Relaxed point defects in Zn2SiO4 (Pnma)

Each is one defect in a periodic cell, named by the atoms that it adds and removes. Nearby atoms may have rearranged, and its site needn't be the most stable one. Unless it was free, the lattice is the bulk crystal's, which may come from another functional.

As in place of one Si atom (AsO64Si15Zn32, charge +1), loosely relaxed in HSE06:
112
Lattice="0 -6.6572 -10.1281 0 6.6572 -10.1281 10.2786 -6.6572 0" pbc="T T T"
Si 9.327 -4.993 -18.595
Zn 6.74 -3.343 -18.595
O 1.14 -1.673 -18.461
O 9.141 -4.993 -16.981
Zn 3.54 -3.337 -16.866
Si 0.935 -1.675 -16.843
Zn 3.526 -0.039 -16.755
O 6.82 -2.991 -16.669
O 4.527 -1.675 -16.521
O 9.653 -8.33 -16.406
O 1.678 -2.999 -16.261
O 1.656 -0.337 -16.249
Zn 8.682 -6.662 -16.06
Zn 8.683 -3.324 -16.059
Si 6.087 -1.671 -16.064
O 4.019 -4.993 -15.943
O 6.269 -1.667 -14.448
Si 4.203 -4.993 -14.327
Zn 1.583 -3.338 -14.339
Zn 1.576 0.001 -14.31
O 8.603 -6.327 -14.131
O 8.604 -3.659 -14.131
O 0.613 1.664 -13.985
O 5.754 -4.993 -13.855
O 3.457 -6.319 -13.741
O 3.458 -3.666 -13.741
O 3.457 0.331 -13.738
Zn 6.741 -6.653 -13.528
Si 9.329 -4.993 -13.542
Zn 6.741 -3.332 -13.529
Zn 6.737 0.004 -13.534
O 1.143 -1.676 -13.399
Zn 3.513 -6.729 -11.854
O 9.139 -4.993 -11.924
Zn 3.513 -3.257 -11.854
Si 0.938 -1.664 -11.785
Zn 3.536 0.008 -11.799
O 6.811 -9.653 -11.604
O 6.804 -6.984 -11.59
O 6.803 -3.001 -11.591
O 6.811 -0.332 -11.604
O 4.519 -8.331 -11.447
O 4.519 -1.655 -11.447
O 9.66 -8.328 -11.331
O 9.66 -1.658 -11.331
O 1.677 -6.989 -11.186
O 1.677 -2.996 -11.185
O 1.675 -0.338 -11.195
O 1.675 3.667 -11.194
Zn 8.669 -9.987 -11.003
Si 6.084 -8.325 -11.01
Zn 8.684 -6.662 -11.018
Zn 8.683 -3.324 -11.018
Si 6.084 -1.66 -11.01
Zn 8.669 0.001 -11.003
O 4.013 -4.993 -10.922
O 4.005 1.665 -10.878
O 6.267 -8.33 -9.389
O 6.266 -1.657 -9.389
Zn 1.5 -6.683 -9.271
Zn 1.5 -3.302 -9.271
Zn 1.61 0.009 -9.266
Si 4.201 1.664 -9.261
Zn 1.611 3.319 -9.266
As 4.213 -4.992 -9.242
O 8.613 -10.317 -9.068
O 8.63 -6.323 -9.081
O 8.63 -3.664 -9.082
O 8.613 0.33 -9.068
O 0.621 -4.993 -8.908
O 0.635 1.664 -8.913
O 5.837 -4.993 -8.797
O 5.762 1.664 -8.816
O 3.474 0.332 -8.667
O 3.474 2.996 -8.667
O 3.448 -6.373 -8.637
O 3.448 -3.612 -8.636
Si 9.354 -4.993 -8.475
Zn 6.739 0.014 -8.467
Zn 6.834 -6.737 -8.444
Zn 6.834 -3.25 -8.443
O 1.14 -1.655 -8.333
O 9.13 -4.993 -6.863
Si 0.935 -1.654 -6.715
Zn 3.54 0.008 -6.738
Zn 3.526 -3.29 -6.626
O 6.811 -6.988 -6.523
O 6.811 -2.999 -6.522
O 6.82 -0.338 -6.542
O 4.527 -1.654 -6.393
O 9.653 -8.313 -6.278
O 1.656 -2.992 -6.121
O 1.678 -0.329 -6.133
Zn 8.685 -6.651 -5.917
Zn 8.685 -3.334 -5.916
Si 6.087 -1.658 -5.936
O 4.009 -4.993 -5.814
O 6.269 -1.661 -4.32
Si 4.195 -4.993 -4.187
Zn 1.576 -3.33 -4.181
Zn 1.583 0.01 -4.211
O 8.603 -6.323 -3.993
O 8.604 -3.662 -3.993
O 0.615 1.664 -3.854
O 5.753 -4.993 -3.743
O 3.458 -3.66 -3.61
Si 9.334 -4.993 -3.402
Zn 6.737 -3.332 -3.406
O 1.143 -1.653 -3.271
O 9.151 -4.993 -1.784
Zn 3.536 -3.336 -1.672
Si 0.938 -1.665 -1.657

As in place of one Si atom (AsO64Si15Zn32, charge -1), loosely relaxed in HSE06:
112
Lattice="0 -6.6572 -10.1281 0 6.6572 -10.1281 10.2786 -6.6572 0" pbc="T T T"
Si 9.36 -4.998 -18.633
Zn 6.744 -3.328 -18.59
O 1.187 -1.622 -18.506
O 9.184 -4.999 -17.01
Zn 3.564 -3.304 -16.857
Si 1.008 -1.617 -16.889
O 6.816 -3.074 -16.634
O 4.576 -1.655 -16.538
O 9.73 -8.278 -16.411
O 1.694 -2.972 -16.283
O 1.776 -0.311 -16.299
Zn 8.704 -6.65 -16.073
Zn 8.703 -3.349 -16.074
O 4.024 -4.998 -15.974
Si 6.118 -1.724 -16.035
Si 4.164 -4.998 -14.35
O 6.246 -1.713 -14.411
Zn 1.645 0.023 -14.381
Zn 1.56 -3.308 -14.347
O 8.593 -6.321 -14.138
O 8.592 -3.675 -14.137
O 0.616 1.661 -14.014
O 5.712 -4.999 -13.851
O 3.433 -6.348 -13.803
O 3.434 -3.649 -13.801
O 3.477 0.328 -13.674
Zn 6.732 -6.629 -13.51
Si 9.34 -4.998 -13.547
Zn 6.732 -3.368 -13.508
O 1.09 -1.614 -13.451
Zn 6.736 -0.027 -13.528
Zn 3.428 -6.683 -11.859
O 9.133 -4.997 -11.929
Zn 3.432 -3.312 -11.857
Si 0.869 -1.591 -11.831
Zn 3.516 -0.018 -11.753
Si 0.869 4.909 -11.832
O 6.791 -9.608 -11.588
O 6.771 -6.949 -11.578
O 6.768 -3.049 -11.576
O 6.792 -0.388 -11.59
O 4.484 -8.296 -11.422
O 9.582 -8.267 -11.402
O 4.485 -1.697 -11.422
O 9.582 -1.73 -11.405
O 1.571 -2.917 -11.247
O 1.617 -0.276 -11.216
O 1.616 3.594 -11.217
Zn 8.672 -9.961 -11.004
Si 6.052 -8.284 -10.978
Zn 8.629 -6.628 -10.966
O 3.294 -4.997 -10.974
Zn 8.627 -3.368 -10.965
Si 6.052 -1.711 -10.978
Zn 8.671 -0.036 -11.004
O 4.004 1.66 -10.86
As 4.522 -5.007 -9.512
O 6.295 -8.292 -9.363
Zn 1.722 -6.591 -9.357
Zn 1.73 -3.414 -9.362
O 6.295 -1.702 -9.363
Zn 1.589 -0.024 -9.261
Zn 1.589 3.338 -9.263
Si 4.195 1.659 -9.242
O 8.602 -10.327 -9.08
O 8.602 0.331 -9.08
O 8.614 -6.328 -9.035
O 0.632 -4.999 -8.962
O 8.614 -3.67 -9.035
O 0.631 1.658 -8.911
O 5.759 1.66 -8.802
O 3.571 -6.341 -8.739
O 3.581 -3.658 -8.747
O 3.463 0.324 -8.663
O 3.463 2.994 -8.663
Zn 6.745 -0.009 -8.461
Si 9.352 -4.999 -8.447
Zn 6.743 -3.359 -8.351
O 1.191 -1.722 -8.38
Zn 6.746 -6.635 -8.349
O 5.789 -4.997 -8.051
Zn 3.666 -6.594 -6.821
O 9.2 -4.999 -6.823
Zn 3.672 -3.406 -6.828
Si 1.011 -1.727 -6.763
Zn 3.565 -0.036 -6.729
O 6.947 -7.106 -6.452
O 6.946 -2.889 -6.453
O 6.815 -0.263 -6.506
O 4.577 -1.685 -6.411
O 9.731 -8.38 -6.285
O 1.782 -3.03 -6.172
O 1.693 -0.369 -6.159
Zn 8.783 -6.696 -5.911
Zn 8.779 -3.305 -5.911
Si 6.119 -1.614 -5.907
O 3.979 -4.999 -5.739
Zn 1.648 -3.359 -4.255
O 6.247 -1.628 -4.283
Zn 1.559 -0.031 -4.223
Si 4.206 -4.998 -4.139
O 8.613 -6.338 -3.982
O 8.611 -3.66 -3.982
O 0.607 1.659 -3.871
O 5.773 -4.998 -3.703
O 3.478 -3.666 -3.547
Si 9.33 -4.999 -3.394
Zn 6.736 -3.312 -3.397
O 1.092 -1.723 -3.324
O 9.116 -4.999 -1.78
Zn 3.518 -3.318 -1.625
O 1.57 -0.423 -1.116

As in place of one Si atom (AsO64Si15Zn32, atomic moments summing to 0.7 μB), loosely relaxed in HSE06:
112
Lattice="0 -6.6572 -10.1281 0 6.6572 -10.1281 10.2786 -6.6572 0" pbc="T T T"
Si 9.346 -4.999 -18.611
Zn 6.74 -3.343 -18.585
O 1.159 -1.644 -18.491
O 9.169 -4.998 -16.991
Zn 3.552 -3.321 -16.864
Si 0.969 -1.645 -16.873
O 6.815 -3.039 -16.644
O 4.551 -1.666 -16.529
O 9.691 -8.304 -16.408
O 1.68 -2.989 -16.286
O 1.719 -0.327 -16.279
Zn 8.691 -6.657 -16.063
Zn 8.691 -3.34 -16.062
O 4.035 -4.999 -15.975
Si 6.1 -1.703 -16.042
Si 4.181 -4.998 -14.353
Zn 1.564 -3.326 -14.357
O 6.249 -1.698 -14.42
Zn 1.612 0.008 -14.351
O 8.593 -6.327 -14.129
O 8.594 -3.67 -14.129
O 0.612 1.658 -14.002
O 5.727 -4.999 -13.854
O 3.442 -6.343 -13.803
O 3.442 -3.654 -13.804
O 3.466 0.328 -13.711
Zn 6.732 -6.641 -13.51
Si 9.334 -4.999 -13.544
Zn 6.732 -3.357 -13.511
Zn 6.734 -0.015 -13.53
O 1.116 -1.65 -13.429
Zn 3.479 -6.733 -11.891
O 9.137 -4.998 -11.925
Zn 3.479 -3.263 -11.891
Si 0.907 -1.635 -11.812
Zn 3.527 -0.002 -11.782
Si 0.908 4.953 -11.812
O 6.813 -9.626 -11.597
O 6.782 -6.958 -11.569
O 6.781 -3.039 -11.57
O 6.813 -0.369 -11.597
O 4.508 -8.327 -11.439
O 9.626 -8.305 -11.366
O 4.509 -1.669 -11.439
O 9.626 -1.692 -11.366
O 1.633 -2.962 -11.224
O 1.648 -0.312 -11.211
O 1.648 3.63 -11.21
Zn 8.675 -9.979 -10.996
Si 6.072 -8.308 -10.991
Zn 8.664 -6.651 -10.992
O 3.645 -4.998 -11.037
Zn 8.663 -3.346 -10.993
Si 6.073 -1.688 -10.991
Zn 8.675 -0.017 -10.996
O 4.008 1.659 -10.87
O 6.285 -8.318 -9.373
As 4.381 -5.002 -9.381
O 6.285 -1.68 -9.373
Zn 1.626 -6.638 -9.312
Zn 1.629 -3.359 -9.313
Zn 1.602 -0.012 -9.267
Si 4.198 1.659 -9.252
Zn 1.603 3.33 -9.267
O 8.606 -10.325 -9.067
O 8.641 -6.331 -9.059
O 8.641 -3.666 -9.059
O 8.605 0.328 -9.067
O 0.624 -4.998 -8.944
O 0.645 1.659 -8.907
O 5.76 1.659 -8.81
O 3.504 -6.352 -8.692
O 3.506 -3.649 -8.693
O 3.47 0.323 -8.67
O 3.471 2.994 -8.669
Si 9.365 -4.998 -8.459
Zn 6.74 0.003 -8.458
Zn 6.816 -6.707 -8.391
Zn 6.814 -3.291 -8.39
O 1.161 -1.696 -8.363
O 5.855 -4.999 -8.306
O 9.168 -4.998 -6.841
Zn 3.593 -6.647 -6.742
Zn 3.592 -3.352 -6.743
Si 0.97 -1.694 -6.745
Zn 3.553 -0.02 -6.737
O 6.885 -7.054 -6.473
O 6.883 -2.944 -6.472
O 6.814 -0.301 -6.517
O 4.55 -1.675 -6.402
O 9.691 -8.349 -6.28
O 1.718 -3.013 -6.151
O 1.681 -0.35 -6.158
Zn 8.737 -6.674 -5.907
Zn 8.737 -3.321 -5.907
Si 6.099 -1.637 -5.913
O 4.01 -4.999 -5.784
O 6.25 -1.642 -4.292
Si 4.201 -4.999 -4.169
Zn 1.611 -3.349 -4.223
Zn 1.564 -0.013 -4.229
O 8.606 -6.333 -3.982
O 8.607 -3.663 -3.982
O 0.608 1.659 -3.867
O 5.761 -4.998 -3.716
O 3.466 -3.667 -3.583
Si 9.332 -4.998 -3.394
Zn 6.735 -3.324 -3.401
O 1.116 -1.69 -3.302
O 9.139 -4.998 -1.777
Zn 3.527 -3.337 -1.654
O 1.633 -0.377 -1.096

Bi in place of one Zn atom (BiO64Si16Zn31, charge +1), loosely relaxed in r2SCAN:
112
Lattice="0 -6.6572 -10.1281 0 6.6572 -10.1281 10.2786 -6.6572 0" pbc="T T T"
O 8.749 -6.256 -19.18
Zn 6.603 -3.304 -18.549
O 9.046 -4.947 -16.933
Zn 3.547 -3.352 -16.863
Si 0.928 -1.81 -16.757
O 6.781 -2.999 -16.626
O 4.503 -1.671 -16.519
O 1.643 -0.383 -16.356
O 9.655 -8.373 -16.298
O 1.725 -3.064 -16.127
Zn 8.696 -6.669 -16.034
O 4.068 -5 -15.968
Zn 8.645 -3.275 -15.994
Si 6.061 -1.662 -16.035
O 6.246 -1.669 -14.413
Zn 1.591 -0.018 -14.38
Si 4.233 -5.011 -14.347
Zn 1.621 -3.384 -14.215
O 8.611 -6.333 -14.109
O 8.611 -3.651 -14.082
O 0.618 1.637 -14.033
O 5.784 -5.019 -13.853
O 3.488 -6.354 -13.787
O 3.459 0.31 -13.77
O 3.509 -3.687 -13.721
Zn 6.757 -6.681 -13.518
Si 9.346 -4.999 -13.524
Zn 6.732 -3.347 -13.512
Zn 6.726 0.004 -13.525
O 1.125 -1.66 -13.433
Zn 3.65 -6.656 -11.882
O 9.189 -4.993 -11.896
Zn 3.591 -3.323 -11.811
Si 0.95 -1.647 -11.811
Zn 3.554 -0.013 -11.834
O 6.8 -9.659 -11.586
O 6.813 -6.991 -11.582
O 6.832 -2.99 -11.586
O 6.813 -0.315 -11.586
O 4.518 -8.331 -11.482
O 4.537 -1.662 -11.435
O 9.675 -8.32 -11.323
O 9.713 -1.633 -11.26
O 1.713 -2.978 -11.232
O 1.69 -0.315 -11.224
O 1.698 3.664 -11.228
Zn 8.66 -9.956 -10.988
Si 6.074 -8.323 -10.994
Zn 8.684 -6.659 -10.986
Zn 8.692 -3.327 -10.986
Si 6.102 -1.659 -10.986
Zn 8.642 0.018 -11.004
O 3.974 -5.013 -10.876
O 4.014 1.648 -10.894
O 6.19 -8.307 -9.367
O 6.331 -1.654 -9.368
Bi 1.334 -6.664 -9.259
Si 4.201 -4.981 -9.263
Zn 1.687 -3.142 -9.295
Zn 1.617 0.013 -9.298
Si 4.224 1.622 -9.271
Zn 1.65 3.174 -9.336
O 8.441 -10.24 -9.056
O 8.576 -6.344 -9.057
O 8.597 -3.675 -9.063
O 0.594 1.616 -8.945
O 5.748 -5.015 -8.795
O 0.547 -4.623 -8.789
O 5.785 1.622 -8.813
O 3.424 -6.317 -8.65
O 3.485 -3.646 -8.672
O 3.476 0.3 -8.678
O 3.501 2.966 -8.671
Si 9.318 -5.015 -8.467
Zn 6.739 -3.347 -8.457
Zn 6.814 0.004 -8.45
Si 9.251 -11.473 -8.41
Zn 6.736 -6.678 -8.438
O 1.104 -1.584 -8.34
O 1.069 4.683 -8.253
O 9.14 -5.008 -6.843
Zn 3.558 -6.675 -6.681
Zn 3.551 -3.302 -6.734
Si 0.936 -1.634 -6.72
Zn 3.542 -0.003 -6.737
O 6.793 -6.983 -6.5
O 6.791 -3.034 -6.527
O 6.857 -0.365 -6.541
O 4.531 -1.656 -6.404
O 9.655 -8.308 -6.247
O 1.679 -2.983 -6.173
O 1.681 -0.312 -6.121
Zn 8.669 -6.657 -5.901
Zn 8.635 -3.37 -5.9
Si 6.091 -1.678 -5.941
O 3.991 -4.99 -5.835
Zn 1.597 -3.376 -4.267
O 6.281 -1.676 -4.318
Si 4.19 -4.999 -4.21
Zn 1.6 -0.014 -4.2
O 8.603 -6.344 -3.958
O 8.597 -3.682 -3.969
O 0.624 1.631 -3.811
O 5.748 -4.999 -3.74
O 3.452 -3.669 -3.619
Si 9.337 -5.006 -3.37
Zn 6.728 -3.339 -3.388
O 1.051 -1.727 -3.373
Si 0.943 -1.709 -1.76
O 9.17 -4.98 -1.741
Zn 3.574 -3.345 -1.696
O 1.732 -0.337 -1.278

Bi in place of one Zn atom (BiO64Si16Zn31, charge +2, atomic moments summing to 0.9 μB), loosely relaxed in r2SCAN:
112
Lattice="0 -6.6572 -10.1281 0 6.6572 -10.1281 10.2786 -6.6572 0" pbc="T T T"
O 8.764 -6.275 -19.187
Zn 6.62 -3.306 -18.558
O 9.069 -4.95 -16.939
Zn 3.555 -3.358 -16.861
Si 0.929 -1.791 -16.748
O 6.789 -3.001 -16.636
O 4.506 -1.678 -16.515
O 1.651 -0.369 -16.358
O 9.65 -8.366 -16.324
O 1.715 -3.064 -16.149
Zn 8.69 -6.664 -16.034
O 4.06 -5.003 -15.964
Zn 8.648 -3.279 -15.996
Si 6.069 -1.667 -16.038
O 6.255 -1.672 -14.417
Zn 1.594 -0.005 -14.372
Si 4.234 -5.01 -14.345
Zn 1.623 -3.381 -14.226
O 8.626 -6.33 -14.113
O 8.616 -3.649 -14.086
O 0.628 1.651 -14.023
O 5.785 -5.018 -13.853
O 3.481 -6.349 -13.774
O 3.461 0.319 -13.768
O 3.503 -3.687 -13.722
Zn 6.77 -6.674 -13.521
Si 9.352 -4.993 -13.521
Zn 6.737 -3.346 -13.512
Zn 6.724 0.003 -13.525
O 1.134 -1.658 -13.441
Zn 3.662 -6.656 -11.883
O 9.189 -4.99 -11.895
Zn 3.589 -3.321 -11.814
Si 0.948 -1.645 -11.819
Zn 3.556 -0.013 -11.833
O 6.8 -9.656 -11.593
O 6.813 -6.987 -11.586
O 6.827 -2.995 -11.588
O 6.806 -0.319 -11.589
O 4.515 -8.328 -11.465
O 4.53 -1.665 -11.431
O 9.672 -8.317 -11.336
O 9.709 -1.635 -11.252
O 1.707 -2.979 -11.235
O 1.69 -0.32 -11.22
O 1.705 3.662 -11.215
Zn 8.661 -9.954 -11
Si 6.078 -8.321 -10.995
Zn 8.684 -6.657 -10.988
Zn 8.682 -3.33 -10.984
Si 6.097 -1.663 -10.987
Zn 8.633 0.016 -11.016
O 3.951 -5.016 -10.869
O 4.015 1.648 -10.893
O 6.207 -8.309 -9.369
O 6.331 -1.659 -9.37
Si 4.205 -4.972 -9.262
Zn 1.691 -3.136 -9.305
Zn 1.623 0.011 -9.298
Si 4.232 1.623 -9.273
Zn 1.656 3.162 -9.333
Bi 1.376 -6.659 -9.24
O 8.471 -10.243 -9.063
O 8.584 -6.343 -9.06
O 8.606 -3.673 -9.059
O 0.603 1.617 -8.928
O 5.751 -5.017 -8.799
O 0.561 -4.656 -8.822
O 5.794 1.625 -8.818
O 3.475 -3.65 -8.664
O 3.479 0.304 -8.675
O 3.501 2.965 -8.668
O 3.428 -6.318 -8.639
Si 9.319 -5.015 -8.459
Zn 6.746 -3.345 -8.455
Zn 6.813 -0.002 -8.458
Si 9.249 -11.493 -8.416
Zn 6.744 -6.678 -8.44
O 1.103 -1.593 -8.343
O 1.097 4.712 -8.262
O 9.138 -5.008 -6.838
Zn 3.58 -6.675 -6.655
Zn 3.555 -3.296 -6.728
Si 0.931 -1.633 -6.72
Zn 3.546 -0.004 -6.739
O 6.792 -6.986 -6.507
O 6.793 -3.029 -6.529
O 6.858 -0.36 -6.547
O 4.532 -1.652 -6.4
O 9.652 -8.306 -6.249
O 1.679 -2.979 -6.17
O 1.681 -0.312 -6.126
Zn 8.663 -6.657 -5.899
Zn 8.634 -3.367 -5.902
Si 6.094 -1.673 -5.942
O 3.993 -4.983 -5.833
Zn 1.603 -3.365 -4.263
O 6.288 -1.668 -4.32
Si 4.196 -4.992 -4.208
Zn 1.599 -0.005 -4.21
O 8.603 -6.34 -3.96
O 8.601 -3.675 -3.972
O 0.625 1.636 -3.819
O 5.754 -4.994 -3.742
O 3.457 -3.662 -3.617
Si 9.337 -5.003 -3.374
Zn 6.731 -3.333 -3.395
O 1.077 -1.709 -3.349
O 9.175 -4.982 -1.744
Zn 3.584 -3.346 -1.694
Si 0.935 -1.721 -1.741
O 1.729 -0.343 -1.229

Bi in place of one Zn atom (BiO64Si16Zn31, charge +1), loosely relaxed in HSE06:
112
Lattice="0 -6.6572 -10.1281 0 6.6572 -10.1281 10.2786 -6.6572 0" pbc="T T T"
O 8.744 -6.251 -19.188
Zn 6.608 -3.303 -18.559
O 9.048 -4.949 -16.946
Zn 3.544 -3.354 -16.849
Si 0.936 -1.809 -16.746
O 6.783 -2.994 -16.634
O 4.508 -1.673 -16.518
O 9.662 -8.371 -16.311
O 1.647 -0.387 -16.344
O 1.721 -3.066 -16.121
Zn 8.699 -6.667 -16.037
O 4.066 -5.001 -15.955
Zn 8.648 -3.278 -16.007
Si 6.064 -1.662 -16.042
O 6.247 -1.669 -14.425
Zn 1.586 -0.016 -14.367
Si 4.232 -5.009 -14.339
Zn 1.619 -3.386 -14.208
O 8.612 -6.325 -14.114
O 8.61 -3.653 -14.092
O 0.612 1.64 -14.028
O 5.779 -5.015 -13.852
O 3.488 -6.349 -13.782
O 3.454 0.315 -13.761
O 3.506 -3.692 -13.709
Zn 6.759 -6.679 -13.53
Si 9.343 -4.995 -13.528
Zn 6.735 -3.342 -13.518
Zn 6.722 0.004 -13.533
O 1.128 -1.662 -13.422
Zn 3.653 -6.657 -11.881
O 9.185 -4.99 -11.906
Zn 3.581 -3.321 -11.798
Si 0.949 -1.647 -11.804
Zn 3.55 -0.014 -11.823
O 6.802 -9.651 -11.596
O 6.816 -6.993 -11.591
O 6.839 -2.985 -11.592
O 6.816 -0.322 -11.593
O 4.525 -8.333 -11.48
O 4.541 -1.664 -11.43
O 9.677 -8.316 -11.327
O 9.723 -1.633 -11.263
O 1.706 -2.974 -11.223
O 1.687 -0.321 -11.217
O 1.703 3.666 -11.219
Zn 8.661 -9.953 -10.995
Si 6.078 -8.321 -11.002
Zn 8.686 -6.655 -10.993
Zn 8.699 -3.326 -10.989
Si 6.104 -1.661 -10.994
Zn 8.646 0.015 -11.013
O 3.967 -5.015 -10.865
O 4.01 1.647 -10.881
O 6.196 -8.304 -9.38
O 6.334 -1.658 -9.382
Bi 1.321 -6.67 -9.259
Si 4.193 -4.982 -9.258
Zn 1.679 -3.141 -9.287
Zn 1.614 0.016 -9.291
Si 4.22 1.624 -9.264
Zn 1.646 3.17 -9.327
O 8.447 -10.239 -9.064
O 8.576 -6.338 -9.062
O 8.598 -3.678 -9.066
O 0.587 1.617 -8.942
O 5.736 -5.018 -8.795
O 0.539 -4.631 -8.793
O 5.779 1.624 -8.817
O 3.48 -3.65 -8.665
O 3.472 0.308 -8.67
O 3.497 2.961 -8.66
O 3.405 -6.311 -8.649
Si 9.315 -5.014 -8.469
Zn 6.74 -3.349 -8.466
Zn 6.81 0.004 -8.464
Si 9.245 -11.475 -8.419
Zn 6.739 -6.675 -8.443
O 1.109 -1.582 -8.33
O 1.09 4.686 -8.237
O 9.137 -5.008 -6.85
Zn 3.558 -6.679 -6.674
Zn 3.553 -3.304 -6.725
Si 0.938 -1.634 -6.714
Zn 3.543 -0.004 -6.729
O 6.863 -0.37 -6.552
O 6.797 -6.989 -6.506
O 6.799 -3.028 -6.535
O 4.539 -1.656 -6.403
O 9.661 -8.308 -6.25
O 1.681 -2.98 -6.17
O 1.684 -0.318 -6.114
Si 6.097 -1.677 -5.951
Zn 8.671 -6.657 -5.906
Zn 8.643 -3.368 -5.905
O 3.987 -4.993 -5.824
Zn 1.598 -3.376 -4.263
O 6.286 -1.674 -4.333
Si 4.187 -5.001 -4.204
Zn 1.601 -0.015 -4.193
O 8.599 -6.337 -3.963
O 8.597 -3.684 -3.973
O 0.617 1.629 -3.806
O 5.742 -4.997 -3.744
O 3.451 -3.675 -3.614
Si 9.332 -5.006 -3.375
Zn 6.727 -3.337 -3.398
O 1.059 -1.727 -3.36
O 9.164 -4.98 -1.751
Si 0.949 -1.713 -1.752
Zn 3.575 -3.349 -1.691
O 1.736 -0.345 -1.267

Bi in place of one Zn atom (BiO64Si16Zn31, atomic moments summing to 0.8 μB), loosely relaxed in HSE06:
112
Lattice="0 -6.6572 -10.1281 0 6.6572 -10.1281 10.2786 -6.6572 0" pbc="T T T"
O 8.561 -6.187 -19.151
Zn 6.587 -3.265 -18.532
O 1.131 -1.854 -18.385
O 9.025 -4.926 -16.919
Zn 3.512 -3.333 -16.845
Si 0.947 -1.741 -16.775
O 6.78 -2.985 -16.606
O 4.49 -1.695 -16.425
O 9.662 -8.327 -16.349
O 1.682 -0.368 -16.286
Zn 8.674 -6.652 -16.057
O 1.676 -3.043 -16.147
O 4.041 -4.991 -15.957
Zn 8.645 -3.257 -15.983
Si 6.055 -1.655 -16.015
O 6.288 -1.655 -14.403
Si 4.23 -5.008 -14.342
Zn 1.621 -0.05 -14.337
Zn 1.621 -3.386 -14.233
O 8.6 -6.348 -14.123
O 8.614 -3.679 -14.078
O 0.612 1.597 -14.015
O 5.784 -5.003 -13.872
O 3.515 -6.365 -13.796
O 3.497 -3.704 -13.695
O 3.474 0.308 -13.715
Zn 6.746 -6.675 -13.534
Si 9.341 -5.028 -13.527
Zn 6.741 -3.338 -13.505
Zn 6.76 0.01 -13.499
O 1.139 -1.689 -13.389
Zn 3.642 -6.67 -11.871
O 9.175 -5.032 -11.906
Zn 3.596 -3.347 -11.769
Si 0.957 -1.676 -11.772
Zn 3.548 -0.017 -11.784
O 6.805 -9.66 -11.594
O 6.815 -7.004 -11.605
O 6.821 -2.989 -11.576
O 6.847 -0.322 -11.574
O 4.526 -8.347 -11.484
O 4.545 -1.664 -11.427
O 9.651 -1.689 -11.435
O 9.681 -8.343 -11.305
O 1.721 -2.994 -11.184
O 1.684 -0.339 -11.194
O 1.666 3.683 -11.243
Zn 8.652 -9.978 -10.965
Si 6.078 -8.327 -11.004
Zn 8.676 -6.686 -10.97
Zn 8.686 -3.357 -11.015
Si 6.108 -1.648 -10.985
O 4.003 -5.04 -10.868
Zn 8.71 -0.009 -10.942
O 3.976 1.662 -10.861
Bi 1.283 -6.603 -9.457
O 6.228 -8.29 -9.389
O 6.308 -1.618 -9.37
Si 4.307 -5.043 -9.255
Zn 1.602 0.014 -9.271
Zn 1.585 3.25 -9.328
Zn 1.7 -3.215 -9.242
Si 4.168 1.659 -9.243
O 8.568 -6.313 -9.054
O 8.665 -3.63 -9.075
O 8.424 -10.186 -9.027
O 5.888 -4.885 -8.92
O 0.601 1.632 -8.935
O 0.457 -4.633 -8.799
O 5.716 1.686 -8.777
O 3.461 0.319 -8.652
O 3.43 2.986 -8.653
O 3.87 -6.453 -8.613
O 3.49 -3.759 -8.647
Zn 6.674 -6.624 -8.451
Si 9.323 -4.995 -8.474
Zn 6.815 -3.266 -8.462
Si 9.177 -11.462 -8.399
Zn 6.709 0.049 -8.433
O 1.135 -1.606 -8.332
O 9.135 -4.988 -6.854
Zn 3.564 -6.681 -6.742
Zn 3.572 -3.352 -6.734
Si 0.947 -1.652 -6.716
Zn 3.542 -0.014 -6.714
O 6.777 -6.988 -6.513
O 6.831 -3 -6.523
O 6.811 -0.342 -6.52
O 4.531 -1.682 -6.402
O 9.665 -8.304 -6.265
O 1.685 -3.012 -6.2
O 1.69 -0.34 -6.107
Zn 8.658 -6.651 -5.933
Zn 8.684 -3.34 -5.9
Si 6.086 -1.677 -5.934
O 3.996 -5.013 -5.793
Zn 1.613 -3.448 -4.307
O 6.266 -1.683 -4.316
Si 4.202 -5.018 -4.181
Zn 1.613 -0.041 -4.17
O 8.61 -6.323 -3.991
O 8.619 -3.673 -3.973
O 0.628 1.623 -3.813
O 5.759 -5.002 -3.725
O 3.455 -3.69 -3.603
O 1.026 -1.806 -3.467
Si 9.345 -5.006 -3.377
Zn 6.745 -3.342 -3.393
Si 0.899 -1.743 -1.86
O 9.155 -4.988 -1.755
Zn 3.542 -3.339 -1.685
O 1.692 -0.353 -1.499
